Relaxed structures from a DFT study of an adlayer of Cp on Al/Sc-terminated Al3Sc(111)

They can include metastable forms and reference structures, such as a clean host or a free molecule. Learned potentials proposed many of the starting structures, and made any amorphous part.

A slab (Al84C15H15Sc28), relaxed in rev-vdW-DF2 with the first 56 atoms held:
142
Lattice="15.3199 0 0 -7.66 13.2674 0 0 0 25" pbc="T T F"
Sc 0 0 6
Al 7.66 0 6
Al 2.736 0.948 6
Al 10.396 0.948 6
Sc 5.471 1.895 6
Al 13.131 1.895 6
Al 0.547 2.843 6
Al 8.207 2.843 6
Al 3.283 3.791 6
Sc 10.943 3.791 6
Al -1.641 4.738 6
Al 6.019 4.738 6
Sc 1.094 5.686 6
Al 8.754 5.686 6
Al -3.83 6.634 6
Al 3.83 6.634 6
Al -1.094 7.581 6
Sc 6.566 7.581 6
Al 1.641 8.529 6
Al 9.301 8.529 6
Sc -3.283 9.477 6
Al 4.377 9.477 6
Al -0.547 10.424 6
Al 7.113 10.424 6
Al -5.471 11.372 6
Sc 2.189 11.372 6
Al -2.736 12.32 6
Al 4.924 12.32 6
Al 6.019 0.316 8.364
Al 13.678 0.316 8.364
Al 1.094 1.264 8.364
Sc 8.754 1.264 8.364
Al 3.83 2.211 8.364
Al 11.49 2.211 8.364
Sc -1.094 3.159 8.364
Al 6.566 3.159 8.364
Al 1.641 4.107 8.364
Al 9.301 4.107 8.364
Sc 4.377 5.054 8.364
Al 12.037 5.054 8.364
Al -0.547 6.002 8.364
Al 7.113 6.002 8.364
Al 2.189 6.95 8.364
Sc 9.848 6.95 8.364
Al -2.736 7.897 8.364
Al 4.924 7.897 8.364
Sc 0 8.845 8.364
Al 7.66 8.845 8.364
Al -4.924 9.793 8.364
Al 2.736 9.793 8.364
Al -2.189 10.74 8.364
Sc 5.471 10.74 8.364
Al 0.547 11.688 8.364
Al 8.207 11.688 8.364
Sc -4.377 12.636 8.364
Al 3.283 12.636 8.364
Sc 12.039 0.638 10.721
Sc 2.187 2.529 10.729
Sc 7.666 4.426 10.717
Sc -2.186 6.322 10.739
Sc 3.279 8.208 10.719
Sc 8.757 10.113 10.731
Sc -1.095 12.002 10.725
Al 6.544 11.985 10.749
Al 4.384 0.64 10.834
Al -0.559 1.619 10.77
Al 7.094 1.594 10.804
Al 9.825 2.499 10.759
Al 4.924 3.461 10.806
Al 12.625 3.477 10.772
Al -0.026 4.402 10.774
Al 2.774 5.362 10.755
Al 10.4 5.402 10.755
Al 5.481 6.335 10.812
Al 0.528 7.295 10.76
Al 8.202 7.27 10.822
Al -4.39 8.188 10.754
Al -1.603 9.147 10.76
Al 6.033 9.149 10.798
Al 1.104 10.118 10.83
Al -3.846 11.086 10.758
Al 3.817 11.065 10.801
Al -5.989 12.946 10.756
Al 1.652 12.943 10.804
Sc -0.004 0.01 13.048
Al 7.699 0.078 13.039
Al 5.951 4.75 13.045
Sc -3.281 9.463 13.046
Al 4.428 9.535 13.034
Al 2.668 0.863 13.126
Al 10.38 1.031 13.129
Sc 10.964 3.796 13.052
Al 3.25 3.877 13.134
Sc 1.078 5.684 13.051
Al 8.851 5.672 13.134
Al 9.405 8.499 13.121
Al 7.083 10.509 13.126
Al -2.798 12.246 13.147
Al 4.999 12.314 13.128
Al 8.268 2.837 13.167
Al 3.786 6.585 13.162
Al 1.582 8.473 13.15
Al -0.598 10.349 13.151
Al 13.143 1.915 13.287
Al 0.532 2.849 13.294
Al -1.633 4.722 13.286
Al -3.829 6.632 13.287
Al -1.087 7.588 13.292
Al -5.474 11.368 13.298
Sc 6.596 7.599 13.541
Sc 2.181 11.387 13.54
Sc 5.428 1.893 13.563
C 4.345 1.122 15.737
C 7.883 7.806 15.73
C 2.81 12.462 15.747
H 11.033 0.123 15.826
H 3.488 0.453 15.796
C 5.709 0.724 15.789
C 4.298 2.542 15.752
C 5.636 3.021 15.824
H 3.395 3.145 15.824
H 7.706 5.579 15.845
C 7.217 6.548 15.757
C 5.818 6.796 15.811
H 8.958 7.954 15.805
C 5.619 8.2 15.801
C 6.895 8.827 15.754
H 7.091 9.894 15.842
C 2.29 10.221 15.785
C 1.071 10.956 15.783
C 3.362 11.154 15.773
C 1.393 12.337 15.76
C 6.505 1.901 15.852
H 5.938 4.056 15.943
H 5.031 6.054 15.922
H 4.661 8.697 15.919
H 2.373 9.141 15.891
H 0.075 10.529 15.891
H 4.421 10.925 15.861
H -1.599 12.966 15.882
H 0.691 13.16 15.852
H 7.584 1.948 15.979

A slab (Al84C15H15Sc28), relaxed in rev-vdW-DF2 with the first 56 atoms held:
142
Lattice="15.3199 0 0 -7.66 13.2674 0 0 0 25" pbc="T T F"
Sc 0 0 6
Al 7.66 0 6
Al 2.736 0.948 6
Al 10.396 0.948 6
Sc 5.471 1.895 6
Al 13.131 1.895 6
Al 0.547 2.843 6
Al 8.207 2.843 6
Al 3.283 3.791 6
Sc 10.943 3.791 6
Al -1.641 4.738 6
Al 6.019 4.738 6
Sc 1.094 5.686 6
Al 8.754 5.686 6
Al -3.83 6.634 6
Al 3.83 6.634 6
Al -1.094 7.581 6
Sc 6.566 7.581 6
Al 1.641 8.529 6
Al 9.301 8.529 6
Sc -3.283 9.477 6
Al 4.377 9.477 6
Al -0.547 10.424 6
Al 7.113 10.424 6
Al -5.471 11.372 6
Sc 2.189 11.372 6
Al -2.736 12.32 6
Al 4.924 12.32 6
Al 6.019 0.316 8.364
Al 13.678 0.316 8.364
Al 1.094 1.264 8.364
Sc 8.754 1.264 8.364
Al 3.83 2.211 8.364
Al 11.49 2.211 8.364
Sc -1.094 3.159 8.364
Al 6.566 3.159 8.364
Al 1.641 4.107 8.364
Al 9.301 4.107 8.364
Sc 4.377 5.054 8.364
Al 12.037 5.054 8.364
Al -0.547 6.002 8.364
Al 7.113 6.002 8.364
Al 2.189 6.95 8.364
Sc 9.848 6.95 8.364
Al -2.736 7.897 8.364
Al 4.924 7.897 8.364
Sc 0 8.845 8.364
Al 7.66 8.845 8.364
Al -4.924 9.793 8.364
Al 2.736 9.793 8.364
Al -2.189 10.74 8.364
Sc 5.471 10.74 8.364
Al 0.547 11.688 8.364
Al 8.207 11.688 8.364
Sc -4.377 12.636 8.364
Al 3.283 12.636 8.364
Sc 12.042 0.638 10.73
Sc 2.19 2.528 10.725
Sc 7.66 4.419 10.731
Al 10.39 5.4 10.748
Sc -2.192 6.322 10.733
Sc 3.284 8.216 10.706
Sc 8.759 10.115 10.726
Sc -1.097 12.006 10.726
Al 4.352 0.607 10.774
Al -0.556 1.607 10.754
Al 7.145 1.578 10.756
Al 9.827 2.511 10.75
Al 4.912 3.511 10.751
Al 12.618 3.469 10.752
Al 0.007 4.431 10.824
Al 2.72 5.369 10.81
Al 5.489 6.325 10.812
Al 0.547 7.25 10.809
Al 8.203 7.271 10.825
Al -4.393 8.192 10.759
Al 6.035 9.15 10.807
Al -1.599 9.158 10.756
Al 1.103 10.13 10.813
Al -3.84 11.093 10.772
Al 3.819 11.071 10.806
Al 6.545 11.98 10.753
Al -5.978 12.949 10.774
Al 1.646 12.947 10.823
Sc 5.463 1.897 13.05
Sc 10.944 3.795 13.037
Sc 0.011 0 13.051
Al 7.626 0.102 13.132
Al 10.349 1.051 13.123
Al 0.48 2.771 13.126
Al 3.357 3.783 13.134
Al -1.7 4.654 13.125
Al 5.963 4.686 13.137
Al 8.864 5.686 13.126
Al 3.85 6.578 13.058
Al -1.118 7.666 13.144
Al 1.582 8.547 13.06
Al 9.403 8.516 13.128
Sc -3.28 9.492 13.051
Al 4.422 9.53 13.053
Al -0.589 10.376 13.141
Al 7.094 10.5 13.134
Al 5.009 12.306 13.132
Al 2.736 0.937 13.296
Al 13.128 1.896 13.293
Al 8.206 2.853 13.294
Al -3.823 6.64 13.297
Al -5.453 11.39 13.295
Al -2.749 12.337 13.297
Sc 1.065 5.67 13.546
Sc 6.597 7.578 13.547
Sc 2.188 11.415 13.548
C 1.253 4.405 15.734
C -0.05 4.978 15.73
C 7.718 6.939 15.741
C 7.604 8.359 15.739
C 1.07 12.007 15.746
C 2.302 12.72 15.733
H 10.071 0.533 15.808
H 1.486 3.343 15.805
H -0.985 4.426 15.801
C 2.197 5.466 15.802
C 0.091 6.39 15.781
C 6.409 6.392 15.788
H 8.648 6.378 15.816
C 1.481 6.692 15.823
C 5.483 7.472 15.818
C 6.221 8.685 15.797
H 8.427 9.067 15.812
C 2.782 10.473 15.818
C 1.369 10.619 15.808
C 3.358 11.773 15.777
H 0.077 12.446 15.827
H 3.272 5.343 15.906
H 6.166 5.336 15.887
H -0.723 7.106 15.882
H 4.406 7.383 15.941
H 3.328 9.541 15.94
H 5.814 9.688 15.897
H 0.638 9.82 15.914
H 4.417 12.008 15.873
H 1.911 7.682 15.952

A slab (Al84C15H15Sc28), relaxed in rev-vdW-DF2 with the first 56 atoms held:
142
Lattice="15.3199 0 0 -7.66 13.2674 0 0 0 25" pbc="T T F"
Sc 0 0 6
Al 7.66 0 6
Al 2.736 0.948 6
Al 10.396 0.948 6
Sc 5.471 1.895 6
Al 13.131 1.895 6
Al 0.547 2.843 6
Al 8.207 2.843 6
Al 3.283 3.791 6
Sc 10.943 3.791 6
Al -1.641 4.738 6
Al 6.019 4.738 6
Sc 1.094 5.686 6
Al 8.754 5.686 6
Al -3.83 6.634 6
Al 3.83 6.634 6
Al -1.094 7.581 6
Sc 6.566 7.581 6
Al 1.641 8.529 6
Al 9.301 8.529 6
Sc -3.283 9.477 6
Al 4.377 9.477 6
Al -0.547 10.424 6
Al 7.113 10.424 6
Al -5.471 11.372 6
Sc 2.189 11.372 6
Al -2.736 12.32 6
Al 4.924 12.32 6
Al 6.019 0.316 8.364
Al 13.678 0.316 8.364
Al 1.094 1.264 8.364
Sc 8.754 1.264 8.364
Al 3.83 2.211 8.364
Al 11.49 2.211 8.364
Sc -1.094 3.159 8.364
Al 6.566 3.159 8.364
Al 1.641 4.107 8.364
Al 9.301 4.107 8.364
Sc 4.377 5.054 8.364
Al 12.037 5.054 8.364
Al -0.547 6.002 8.364
Al 7.113 6.002 8.364
Al 2.189 6.95 8.364
Sc 9.848 6.95 8.364
Al -2.736 7.897 8.364
Al 4.924 7.897 8.364
Sc 0 8.845 8.364
Al 7.66 8.845 8.364
Al -4.924 9.793 8.364
Al 2.736 9.793 8.364
Al -2.189 10.74 8.364
Sc 5.471 10.74 8.364
Al 0.547 11.688 8.364
Al 8.207 11.688 8.364
Sc -4.377 12.636 8.364
Al 3.283 12.636 8.364
Sc 12.039 0.633 10.725
Sc 2.189 2.524 10.73
Al 4.918 3.505 10.748
Sc 7.656 4.427 10.732
Sc -2.188 6.321 10.707
Sc 3.287 8.22 10.726
Sc 8.752 10.111 10.727
Sc -1.089 12.011 10.73
Al 4.356 0.616 10.751
Al -0.559 1.616 10.751
Al 7.147 1.574 10.753
Al 9.855 2.537 10.824
Al 12.568 3.474 10.809
Al 0.018 4.431 10.81
Al 2.731 5.375 10.825
Al 10.394 5.355 10.809
Al 5.454 6.297 10.759
Al 0.563 7.255 10.808
Al 8.248 7.263 10.755
Al -4.369 8.236 10.811
Al -1.653 9.177 10.806
Al 6.008 9.199 10.772
Al 1.073 10.085 10.754
Al -3.826 11.052 10.823
Al 3.87 11.054 10.775
Al 6.54 11.98 10.775
Al -5.987 12.951 10.756
Al 1.632 12.98 10.754
Sc 5.473 1.901 13.038
Sc 15.312 0.002 13.05
Al 10.329 0.878 13.128
Al 13.206 1.888 13.134
Al 0.492 2.792 13.138
Al 8.149 2.761 13.127
Al 3.391 3.791 13.127
Al -1.619 4.683 13.055
Al 8.729 5.771 13.143
Al 3.93 6.621 13.128
Al 11.429 6.654 13.056
Al -1.052 7.638 13.054
Sc 6.568 7.597 13.051
Al 9.256 8.48 13.138
Al 1.622 8.607 13.134
Al -0.465 10.413 13.135
Sc 2.199 11.374 13.051
Al -5.507 11.476 13.13
Al -2.782 12.424 13.124
Al 7.657 0.002 13.293
Al 2.734 0.959 13.293
Al 6.025 4.745 13.297
Al 4.395 9.495 13.295
Al 7.098 10.442 13.297
Al 4.924 12.31 13.296
Sc 10.915 3.779 13.545
Sc 1.124 5.686 13.547
Sc -3.288 9.52 13.547
C 11.101 2.525 15.739
C 9.803 3.11 15.737
C 2.235 5.043 15.745
C 2.135 6.463 15.738
C -4.439 10.067 15.739
C -3.234 10.826 15.734
H 11.324 1.462 15.813
H 8.863 2.568 15.812
C 12.055 3.578 15.798
C 0.92 4.51 15.791
H 3.159 4.473 15.822
C 9.958 4.521 15.78
C 11.35 4.81 15.815
C 0.005 5.599 15.816
C 0.756 6.804 15.792
H 2.965 7.164 15.811
C -2.672 8.598 15.819
C -4.09 8.691 15.802
C -2.143 9.918 15.782
H -5.449 10.468 15.815
H -3.167 11.91 15.808
H 13.13 3.446 15.9
H 0.666 3.456 15.892
H 9.151 5.246 15.881
H -1.072 5.521 15.937
H 11.791 5.796 15.939
H -2.093 7.686 15.944
H 0.36 7.812 15.889
H 10.529 7.867 15.905
H -1.094 10.191 15.881

A slab (Al84C20H20Sc28), relaxed in rev-vdW-DF2 with the first 56 atoms held:
152
Lattice="15.3199 0 0 -7.66 13.2674 0 0 0 25" pbc="T T F"
Sc 0 0 6
Al 7.66 0 6
Al 2.736 0.948 6
Al 10.396 0.948 6
Sc 5.471 1.895 6
Al 13.131 1.895 6
Al 0.547 2.843 6
Al 8.207 2.843 6
Al 3.283 3.791 6
Sc 10.943 3.791 6
Al -1.641 4.738 6
Al 6.019 4.738 6
Sc 1.094 5.686 6
Al 8.754 5.686 6
Al -3.83 6.634 6
Al 3.83 6.634 6
Al -1.094 7.581 6
Sc 6.566 7.581 6
Al 1.641 8.529 6
Al 9.301 8.529 6
Sc -3.283 9.477 6
Al 4.377 9.477 6
Al -0.547 10.424 6
Al 7.113 10.424 6
Al -5.471 11.372 6
Sc 2.189 11.372 6
Al -2.736 12.32 6
Al 4.924 12.32 6
Al 6.019 0.316 8.364
Al 13.678 0.316 8.364
Al 1.094 1.264 8.364
Sc 8.754 1.264 8.364
Al 3.83 2.211 8.364
Al 11.49 2.211 8.364
Sc -1.094 3.159 8.364
Al 6.566 3.159 8.364
Al 1.641 4.107 8.364
Al 9.301 4.107 8.364
Sc 4.377 5.054 8.364
Al 12.037 5.054 8.364
Al -0.547 6.002 8.364
Al 7.113 6.002 8.364
Al 2.189 6.95 8.364
Sc 9.848 6.95 8.364
Al -2.736 7.897 8.364
Al 4.924 7.897 8.364
Sc 0 8.845 8.364
Al 7.66 8.845 8.364
Al -4.924 9.793 8.364
Al 2.736 9.793 8.364
Al -2.189 10.74 8.364
Sc 5.471 10.74 8.364
Al 0.547 11.688 8.364
Al 8.207 11.688 8.364
Sc -4.377 12.636 8.364
Al 3.283 12.636 8.364
Sc 12.043 0.633 10.711
Sc 2.184 2.53 10.734
Sc 7.661 4.42 10.705
Sc -2.185 6.324 10.733
Sc 3.279 8.21 10.728
Sc 8.759 10.114 10.726
Sc -1.097 12.001 10.719
Al 4.381 0.64 10.831
Al -0.551 1.614 10.752
Al 7.093 1.582 10.799
Al 9.866 2.539 10.803
Al 4.922 3.458 10.81
Al 12.579 3.481 10.824
Al -0.021 4.398 10.756
Al 2.783 5.359 10.758
Al 10.412 5.358 10.805
Al 5.479 6.334 10.818
Al 0.531 7.294 10.752
Al 8.198 7.274 10.806
Al -4.401 8.187 10.752
Al 6.034 9.147 10.796
Al -1.605 9.15 10.759
Al 1.101 10.116 10.83
Al -3.846 11.088 10.756
Al 3.816 11.065 10.802
Al 6.542 11.974 10.753
Al -5.983 12.946 10.756
Al 1.649 12.933 10.791
Sc 0.007 -0.001 13.042
Al 7.706 0.047 13.045
Al 10.341 0.947 13.048
Sc 1.091 5.68 13.043
Sc -3.288 9.471 13.044
Al 4.436 9.54 13.027
Al 2.678 0.866 13.136
Al 13.23 1.886 13.139
Al 8.23 2.793 13.058
Al 3.261 3.867 13.147
Al -1.542 4.714 13.133
Al 5.957 4.753 13.06
Al 8.799 5.731 13.053
Al -3.862 6.707 13.137
Al 1.566 8.458 13.137
Al 9.378 8.514 13.134
Al 7.084 10.508 13.131
Al 3.785 6.583 13.167
Al -0.611 10.352 13.151
Al -2.801 12.248 13.15
Al 4.988 12.321 13.155
Al 0.549 2.839 13.303
Al -1.092 7.58 13.303
Al -5.474 11.369 13.3
Sc 5.447 1.882 13.584
Sc 10.976 3.787 13.578
Sc 6.577 7.605 13.586
Sc 2.173 11.343 13.58
H 3.469 0.569 15.845
C 5.704 0.672 15.794
C 4.372 1.172 15.779
C 6.585 1.786 15.843
C 4.432 2.59 15.804
C 10.643 2.677 15.836
C 5.803 2.968 15.843
C 12.009 3.056 15.786
C 9.855 3.858 15.842
C 12.067 4.479 15.764
C 10.735 4.973 15.808
H -2.35 5.083 15.83
C 5.891 6.692 15.844
C 7.31 6.69 15.832
C 5.453 8.04 15.811
C 7.751 8.042 15.802
H 2.109 8.948 15.83
C 6.603 8.877 15.792
C 2.141 10.034 15.763
C 3.306 10.847 15.793
C 1.008 10.896 15.8
C 1.476 12.234 15.848
C 2.898 12.205 15.836
H 7.666 1.75 15.943
H 10.261 1.666 15.94
H 12.865 2.389 15.866
H 3.579 3.26 15.89
H 5.236 5.831 15.943
H 7.95 5.819 15.935
H 10.451 6.02 15.891
H 4.418 8.357 15.899
H 8.782 8.382 15.881
H 6.614 9.963 15.864
H 4.333 10.507 15.869
H -0.028 10.574 15.889
H -1.674 12.891 15.871
H 3.57 13.052 15.943
H 8.775 3.891 15.954
H 6.189 3.977 15.955
H 0.856 13.116 15.966

A slab (Al84C20H20Sc28), relaxed in rev-vdW-DF2 with the first 56 atoms held:
152
Lattice="15.3199 0 0 -7.66 13.2674 0 0 0 25" pbc="T T F"
Sc 0 0 6
Al 7.66 0 6
Al 2.736 0.948 6
Al 10.396 0.948 6
Sc 5.471 1.895 6
Al 13.131 1.895 6
Al 0.547 2.843 6
Al 8.207 2.843 6
Al 3.283 3.791 6
Sc 10.943 3.791 6
Al -1.641 4.738 6
Al 6.019 4.738 6
Sc 1.094 5.686 6
Al 8.754 5.686 6
Al -3.83 6.634 6
Al 3.83 6.634 6
Al -1.094 7.581 6
Sc 6.566 7.581 6
Al 1.641 8.529 6
Al 9.301 8.529 6
Sc -3.283 9.477 6
Al 4.377 9.477 6
Al -0.547 10.424 6
Al 7.113 10.424 6
Al -5.471 11.372 6
Sc 2.189 11.372 6
Al -2.736 12.32 6
Al 4.924 12.32 6
Al 6.019 0.316 8.364
Al 13.678 0.316 8.364
Al 1.094 1.264 8.364
Sc 8.754 1.264 8.364
Al 3.83 2.211 8.364
Al 11.49 2.211 8.364
Sc -1.094 3.159 8.364
Al 6.566 3.159 8.364
Al 1.641 4.107 8.364
Al 9.301 4.107 8.364
Sc 4.377 5.054 8.364
Al 12.037 5.054 8.364
Al -0.547 6.002 8.364
Al 7.113 6.002 8.364
Al 2.189 6.95 8.364
Sc 9.848 6.95 8.364
Al -2.736 7.897 8.364
Al 4.924 7.897 8.364
Sc 0 8.845 8.364
Al 7.66 8.845 8.364
Al -4.924 9.793 8.364
Al 2.736 9.793 8.364
Al -2.189 10.74 8.364
Sc 5.471 10.74 8.364
Al 0.547 11.688 8.364
Al 8.207 11.688 8.364
Sc -4.377 12.636 8.364
Al 3.283 12.636 8.364
Sc 12.039 0.635 10.728
Al -0.565 1.604 10.749
Sc 2.182 2.527 10.725
Al 9.827 2.502 10.748
Sc 7.662 4.429 10.732
Sc -2.193 6.315 10.716
Sc 3.287 8.216 10.71
Sc 8.754 10.116 10.735
Sc -1.09 11.999 10.702
Al 4.388 0.655 10.815
Al 7.103 1.587 10.809
Al 4.936 3.464 10.802
Al 12.614 3.463 10.753
Al 0.004 4.43 10.831
Al 2.719 5.381 10.806
Al 10.377 5.409 10.759
Al 5.444 6.294 10.751
Al 0.551 7.246 10.794
Al 8.243 7.264 10.758
Al -4.373 8.226 10.831
Al -1.664 9.163 10.796
Al 6.015 9.195 10.751
Al 1.111 10.117 10.806
Al -3.827 11.05 10.82
Al 3.824 11.062 10.824
Al 6.544 11.979 10.758
Al -5.968 12.948 10.76
Al 1.657 12.941 10.809
Sc 10.936 3.787 13.043
Al 3.33 3.858 13.036
Sc 6.57 7.587 13.044
Sc 7.657 13.264 13.046
Al 7.701 0.045 13.06
Al 10.37 1.014 13.14
Al 0.463 2.763 13.125
Al 8.298 2.825 13.119
Al -1.72 4.661 13.133
Al 5.985 4.843 13.115
Al -1.064 7.634 13.05
Al 1.582 8.511 13.053
Al 9.245 8.458 13.138
Al 4.47 9.464 13.134
Al -0.527 10.371 13.051
Al -5.49 11.468 13.136
Al 5.022 12.29 13.134
Al -2.781 12.373 13.071
Al 2.705 0.917 13.187
Al 3.875 6.635 13.172
Al 11.426 6.577 13.159
Al 13.123 1.886 13.301
Al 8.758 5.695 13.292
Al 7.116 10.423 13.299
Sc 5.497 1.953 13.6
Sc 1.055 5.647 13.592
Sc -3.308 9.485 13.584
Sc 2.214 11.366 13.575
C 6.363 3.082 15.713
H 7.044 3.932 15.724
C 0.221 4.528 15.73
C 6.739 1.715 15.807
C 4.944 3.149 15.778
H 2.237 3.591 15.841
H -0.439 3.663 15.755
H 4.369 4.068 15.826
C 1.639 4.495 15.78
C -0.19 5.887 15.789
C -3.658 8.336 15.824
H 3.182 9.236 15.842
H 9.642 9.312 15.837
C -4.595 9.407 15.772
C 2.754 10.235 15.775
C -2.483 10.313 15.824
C -3.868 10.628 15.781
C 1.372 10.563 15.825
C 3.49 11.454 15.773
H 4.572 11.54 15.842
H -4.302 11.624 15.841
C 1.253 11.975 15.839
C 2.563 12.529 15.808
H 10.478 0.316 15.9
C 5.557 0.939 15.914
H 7.763 1.358 15.874
C 4.445 1.826 15.897
C 2.107 5.834 15.889
H -1.223 6.221 15.855
C 0.977 6.691 15.895
H -3.906 7.282 15.923
C -2.356 8.899 15.859
H 0.547 9.862 15.916
H -1.664 11.021 15.914
H 3.405 1.538 16.035
H 3.141 6.147 16.019
H 1.005 7.768 16.034
H -1.425 8.353 15.977
H 0.325 12.527 15.955
H -2.157 13.133 16.07

A slab (Al84C20H20Sc28), relaxed in rev-vdW-DF2 with the first 56 atoms held:
152
Lattice="15.3199 0 0 -7.66 13.2674 0 0 0 25" pbc="T T F"
Sc 0 0 6
Al 7.66 0 6
Al 2.736 0.948 6
Al 10.396 0.948 6
Sc 5.471 1.895 6
Al 13.131 1.895 6
Al 0.547 2.843 6
Al 8.207 2.843 6
Al 3.283 3.791 6
Sc 10.943 3.791 6
Al -1.641 4.738 6
Al 6.019 4.738 6
Sc 1.094 5.686 6
Al 8.754 5.686 6
Al -3.83 6.634 6
Al 3.83 6.634 6
Al -1.094 7.581 6
Sc 6.566 7.581 6
Al 1.641 8.529 6
Al 9.301 8.529 6
Sc -3.283 9.477 6
Al 4.377 9.477 6
Al -0.547 10.424 6
Al 7.113 10.424 6
Al -5.471 11.372 6
Sc 2.189 11.372 6
Al -2.736 12.32 6
Al 4.924 12.32 6
Al 6.019 0.316 8.364
Al 13.678 0.316 8.364
Al 1.094 1.264 8.364
Sc 8.754 1.264 8.364
Al 3.83 2.211 8.364
Al 11.49 2.211 8.364
Sc -1.094 3.159 8.364
Al 6.566 3.159 8.364
Al 1.641 4.107 8.364
Al 9.301 4.107 8.364
Sc 4.377 5.054 8.364
Al 12.037 5.054 8.364
Al -0.547 6.002 8.364
Al 7.113 6.002 8.364
Al 2.189 6.95 8.364
Sc 9.848 6.95 8.364
Al -2.736 7.897 8.364
Al 4.924 7.897 8.364
Sc 0 8.845 8.364
Al 7.66 8.845 8.364
Al -4.924 9.793 8.364
Al 2.736 9.793 8.364
Al -2.189 10.74 8.364
Sc 5.471 10.74 8.364
Al 0.547 11.688 8.364
Al 8.207 11.688 8.364
Sc -4.377 12.636 8.364
Al 3.283 12.636 8.364
Sc 12.039 0.632 10.733
Al -0.557 1.618 10.748
Sc 2.191 2.525 10.725
Al 4.909 3.512 10.749
Sc 7.656 4.421 10.713
Sc -2.192 6.321 10.705
Sc 3.281 8.222 10.729
Sc 8.753 10.117 10.719
Sc -1.089 12.015 10.73
Al 4.357 0.616 10.752
Al 7.152 1.572 10.758
Al 9.857 2.536 10.825
Al 12.57 3.472 10.807
Al 0.016 4.433 10.806
Al 2.721 5.37 10.802
Al 10.4 5.353 10.799
Al 5.488 6.332 10.804
Al 0.556 7.257 10.816
Al 8.193 7.273 10.794
Al -4.362 8.237 10.8
Al -1.651 9.179 10.81
Al 6.023 9.155 10.829
Al 1.062 10.085 10.757
Al -3.823 11.055 10.828
Al 3.866 11.06 10.757
Al 6.537 11.986 10.758
Al -5.98 12.956 10.755
Al 1.631 12.987 10.754
Sc -0.003 0.017 13.043
Sc 5.468 1.899 13.043
Al -1.613 4.687 13.048
Al 8.791 5.737 13.05
Al 3.863 6.564 13.029
Al 9.325 8.478 13.041
Sc 2.184 11.389 13.043
Al 10.323 0.887 13.137
Al 13.214 1.892 13.129
Al 0.497 2.798 13.14
Al 3.366 3.782 13.132
Al 11.436 6.656 13.061
Al -1.06 7.641 13.063
Al 4.349 9.582 13.146
Al -0.474 10.418 13.142
Al 7.077 10.525 13.147
Al -5.508 11.475 13.145
Al -2.781 12.426 13.128
Al 8.153 2.779 13.151
Al 5.981 4.692 13.154
Al 1.614 8.611 13.155
Al 7.654 0.012 13.299
Al 2.732 0.963 13.299
Al 4.918 12.329 13.306
Sc 10.934 3.774 13.579
Sc 1.11 5.684 13.584
Sc 6.553 7.614 13.578
Sc -3.287 9.522 13.587
H 11.179 1.404 15.824
C 11.072 2.486 15.762
C 9.846 3.208 15.807
C 12.137 3.426 15.787
C 0.884 4.495 15.822
C 11.571 4.728 15.831
C 2.195 5.037 15.794
C -0.039 5.577 15.839
C 2.083 6.455 15.79
C 6.964 6.536 15.82
C 0.704 6.786 15.827
C 5.587 6.875 15.802
C 7.712 7.745 15.827
C 5.479 8.291 15.781
C 6.797 8.829 15.799
C -4.482 9.885 15.792
C -2.192 10.121 15.8
C -3.421 10.833 15.765
H -3.536 11.914 15.818
H 8.855 2.769 15.898
H 13.195 3.182 15.854
H 0.636 3.439 15.912
H 3.116 4.462 15.866
C 10.158 4.592 15.85
H -1.116 5.488 15.948
H 7.353 5.525 15.916
H -3.206 5.664 15.932
H 4.774 6.161 15.886
H 2.893 7.174 15.863
H 0.312 7.796 15.915
H 8.79 7.828 15.929
C -3.904 8.589 15.859
C -2.494 8.733 15.859
H 4.561 8.871 15.863
H 7.048 9.884 15.889
H -5.541 10.124 15.864
H -1.203 10.568 15.881
H 9.449 5.406 15.967
H 10.88 7.65 15.969
H -1.779 7.925 15.982
